Relaxed structures: Al0.3125Ga0.6875N/Al0.1875Ga0.8125N on Al0.1875Ga0.8125N(0001)

Each layer is strained to the substrate's lattice, and an alloy is one quasirandom cell.

A superlattice of the two layers (15 Al, 33 Ga and 48 N atoms), relaxed in r2SCAN:
96
Lattice="6.334 0 0 -3.167 5.4854 0 0 0 30.7827" pbc="T T T"
N 3.165 3.692 0.624
N 1.548 0.899 0.67
N 4.786 0.896 0.662
N 0.002 3.652 0.694
Al -1.587 4.568 1.239
Al 1.588 4.571 1.249
Al -0.003 1.827 1.262
Ga 3.17 1.83 1.263
N -1.584 4.571 3.132
N -0.036 1.807 3.154
N 3.201 1.808 3.216
N 1.584 4.613 3.152
Ga 1.575 0.911 3.804
Al 4.759 0.911 3.799
Ga 0 3.655 3.789
Ga 3.166 3.664 3.797
N 4.789 0.933 5.706
N 3.168 3.66 5.746
N 1.548 0.932 5.764
N 0 3.617 5.753
Al -0.005 1.827 6.362
Ga 3.174 1.823 6.366
Ga -1.579 4.571 6.383
Ga 1.581 4.578 6.368
N -0.003 1.831 8.264
N 3.169 1.828 8.33
N -1.581 4.57 8.336
N 1.58 4.573 8.324
Ga 1.573 0.92 8.959
Ga 4.76 0.917 8.96
Ga 0.002 3.648 8.97
Ga 3.164 3.659 8.969
N 1.544 0.9 10.922
N 4.789 0.896 10.917
N 0.002 3.653 10.946
N 3.164 3.697 10.931
Al -0.003 1.828 11.522
Ga 3.169 1.825 11.52
Al -1.583 4.574 11.506
Al 1.582 4.577 11.518
N -0.037 1.807 13.418
N -1.583 4.577 13.397
N 1.582 4.618 13.419
N 3.201 1.806 13.469
Ga 1.578 0.916 14.072
Al 4.755 0.915 14.066
Ga 0 3.657 14.052
Ga 3.166 3.663 14.054
N 1.583 0.953 16.034
N 4.751 0.954 15.977
N 0 3.62 16.007
N 3.167 3.621 16.003
Al -0.006 1.825 16.605
Al 3.173 1.828 16.609
Ga -1.586 4.571 16.628
Ga 1.586 4.578 16.618
N -0.003 1.828 18.498
N 3.17 1.869 18.515
N -1.618 4.551 18.581
N 1.618 4.553 18.575
Ga 1.584 0.922 19.167
Ga 4.749 0.921 19.172
Ga 0.001 3.65 19.179
Al 3.166 3.649 19.174
N 1.583 0.917 21.124
N 4.751 0.916 21.127
N 0 3.653 21.135
N 3.166 3.652 21.076
Ga 0 1.825 21.775
Ga 3.166 1.833 21.761
Ga -1.591 4.569 21.756
Ga 1.59 4.568 21.759
N 0 1.824 23.729
N 3.167 1.827 23.716
N -1.586 4.573 23.72
N 1.586 4.572 23.722
Ga 1.586 0.915 24.374
Ga 4.748 0.915 24.373
Ga 0 3.656 24.361
Ga 3.167 3.653 24.364
N 1.587 0.952 26.345
N 4.747 0.952 26.345
N 0 3.618 26.32
N 3.168 3.614 26.317
Al 0 1.826 26.926
Al 3.167 1.829 26.942
Ga -1.585 4.568 26.943
Ga 1.585 4.568 26.94
N 0.001 1.83 28.818
N 3.167 1.87 28.848
N -1.617 4.548 28.901
N 1.618 4.548 28.896
Ga 1.581 0.92 29.494
Ga 4.753 0.918 29.49
Ga 0.001 3.649 29.51
Al 3.166 3.651 29.502

A superlattice of the two layers (11 Al, 37 Ga and 48 N atoms), relaxed in r2SCAN:
96
Lattice="6.334 0 0 -3.167 5.4854 0 0 0 30.7827" pbc="T T T"
N -0.035 1.805 0.65
N -1.584 4.57 0.627
N 1.584 4.611 0.649
N 3.203 1.806 0.653
Ga 1.582 0.915 1.269
Al 4.753 0.914 1.266
Ga 0.001 3.653 1.265
Ga 3.166 3.655 1.264
N 1.551 0.933 3.223
N 4.786 0.934 3.167
N 0.001 3.617 3.218
N 3.168 3.656 3.207
Al -0.005 1.826 3.816
Ga 3.174 1.822 3.83
Ga -1.58 4.571 3.836
Ga 1.581 4.578 3.825
N -0.003 1.829 5.712
N 3.169 1.827 5.782
N -1.581 4.57 5.783
N 1.581 4.572 5.773
Ga 1.573 0.919 6.403
Ga 4.76 0.917 6.405
Ga 0.002 3.647 6.41
Ga 3.164 3.659 6.413
N 1.545 0.899 8.36
N 4.789 0.895 8.354
N 0.003 3.653 8.378
N 3.164 3.696 8.368
Al -1.581 4.572 8.937
Al 1.581 4.575 8.949
Al -0.003 1.829 8.953
Ga 3.17 1.825 8.955
N -0.037 1.81 10.841
N -1.58 4.574 10.822
N 1.579 4.616 10.843
N 3.201 1.806 10.902
Ga 1.575 0.913 11.489
Al 4.758 0.913 11.486
Ga 0 3.657 11.48
Ga 3.166 3.666 11.474
N 1.549 0.933 13.442
N 4.788 0.933 13.386
N 0.001 3.621 13.436
N 3.167 3.662 13.413
Al -0.005 1.827 14.033
Ga 3.174 1.828 14.042
Ga 1.585 4.579 14.047
Ga -1.584 4.571 14.056
N -0.003 1.829 15.924
N 3.169 1.869 15.998
N -1.618 4.551 16.007
N 1.618 4.554 16.001
Ga 1.578 0.919 16.603
Ga 4.755 0.918 16.609
Ga 0.001 3.651 16.607
Al 3.167 3.657 16.611
N 3.166 3.658 18.505
N 1.58 0.917 18.553
N 4.753 0.916 18.556
N 0 3.655 18.558
Ga 0 1.828 19.2
Ga 3.166 1.835 19.181
Ga -1.589 4.57 19.183
Ga 1.589 4.57 19.185
N 0 1.827 21.147
N 3.167 1.829 21.132
N -1.585 4.574 21.14
N 1.585 4.574 21.142
Ga 1.586 0.917 21.788
Ga 4.748 0.917 21.788
Ga 0 3.658 21.78
Ga 3.167 3.655 21.779
N 0 3.619 23.732
N 3.167 3.615 23.725
N 1.586 0.952 23.752
N 4.748 0.953 23.752
Al 0 1.826 24.331
Al 3.167 1.829 24.343
Ga 1.586 4.569 24.348
Ga -1.586 4.569 24.351
N 0 1.827 26.217
N 3.167 1.87 26.238
N -1.619 4.55 26.301
N 1.619 4.549 26.297
Ga 1.584 0.922 26.886
Ga 4.749 0.92 26.882
Ga 0.001 3.648 26.898
Al 3.166 3.647 26.895
N 1.584 0.919 28.839
N 4.749 0.915 28.83
N 3.164 3.649 28.792
N 0.002 3.651 28.846
Ga -0.004 1.824 29.482
Ga 3.17 1.83 29.477
Ga -1.59 4.567 29.458
Ga 1.589 4.571 29.471
